Relaxed point defects in La2Ga3 (Cmcm)

Each is one defect in a periodic cell, named by the atoms that it adds and removes. Nearby atoms may have rearranged, and its site needn't be the most stable one. Unless it was free, the lattice is the bulk crystal's, which may come from another functional.

One interstitial N atom (Ga12La8N), relaxed in r2SCAN with the lattice free:
21
Lattice="-2.2689 13.4397 -8.5851 6.8045 -13.4401 12.8776 13.6089 -26.8803 17.1702" pbc="T T T"
La 2.216 1.908 -1.078
Ga 4.484 -3.095 3.215
Ga 4.494 -0.613 3.215
La 4.619 -8.006 5.185
Ga 4.497 -4.508 5.385
La 9.006 -11.624 7.507
Ga 6.73 -8.886 7.507
La 6.781 -5.352 7.507
Ga 6.771 -10.341 9.593
Ga 6.775 -12.826 9.651
Ga 11.362 -16.535 11.8
Ga 11.314 -14.069 11.8
Ga 11.301 -17.948 13.922
La 9.04 -15.336 13.943
La 11.423 -21.446 14.123
Ga 13.791 -22.52 16.093
N 12.586 -20.945 16.093
La 13.535 -18.822 16.093
Ga 13.58 -26.266 18.242
Ga 13.575 -23.782 18.299
La 15.844 -28.776 22.535
